Relaxed structures from a DFT study of the gas-phase reaction Mo(MeCp)(CO)(NO) + cyclo[NHSiH2NHSiH2] → MoH(cyclo[NSiH2NHSiH2])(MeCp)(CO)(NO); second reactant: a molecular model of a silazane ring of two Si, surface modeled: silicon nitride

They can include metastable forms and fragments. Learned potentials proposed many of the starting structures.

A free molecule (7 C, 13 H, 1 Mo, 3 N, 2 O and 2 Si atoms, singlet), relaxed in ωB97X-D3(BJ):
28
pbc="F F F"
Mo 0.505 1.025 0.619
C -1.378 -1.943 0.436
H -1.77 -1.623 -0.538
H -2.162 -2.522 0.952
H -0.518 -2.601 0.262
C -0.999 -0.766 1.278
C -1.671 0.488 1.306
H -2.536 0.759 0.7
C -1.045 1.308 2.297
H -1.34 2.32 2.572
C 0.027 0.565 2.859
H 0.685 0.898 3.659
C 0.069 -0.709 2.213
H 0.768 -1.518 2.429
C 2.492 1.068 0.087
O 3.587 1.143 -0.205
H 1.613 1.812 1.628
N 0.521 -0.098 -1.125
Si 1.326 -1.372 -1.951
H 2.784 -1.155 -2.19
H 1.223 -2.73 -1.337
N 0.292 -1.099 -3.317
H 0.242 -1.478 -4.243
Si -0.448 0.246 -2.504
H -1.923 0.126 -2.288
H -0.232 1.58 -3.132
N 0.132 2.606 -0.085
O -0.243 3.671 -0.383

The reactants' complex (7 C, 13 H, 1 Mo, 3 N, 2 O and 2 Si atoms, singlet), relaxed in ωB97X-D3(BJ):
28
pbc="F F F"
Mo 0.628 -0.849 0.92
C -2.686 -0.464 0.085
H -3.615 0.079 0.319
H -2.896 -1.542 0.149
H -2.399 -0.224 -0.949
C -1.6 -0.062 1.043
C -0.739 1.062 0.897
H -0.738 1.754 0.055
C 0.102 1.137 2.054
H 0.857 1.899 2.245
C -0.229 0.056 2.908
H 0.232 -0.168 3.87
C -1.269 -0.697 2.28
H -1.756 -1.584 2.685
C 0.075 -2.045 -0.539
O -0.297 -2.75 -1.369
N 1.727 -2.147 1.469
O 2.425 -3.003 1.839
N 1.874 1.657 -1.51
H 2.374 2.31 -0.936
Si 0.692 1.837 -2.75
H 1.185 2.213 -4.104
H -0.41 2.791 -2.422
N 0.328 0.168 -2.523
H -0.105 -0.514 -3.12
Si 1.567 -0.049 -1.293
H 2.67 -0.932 -1.754
H 2.005 0.066 0.45
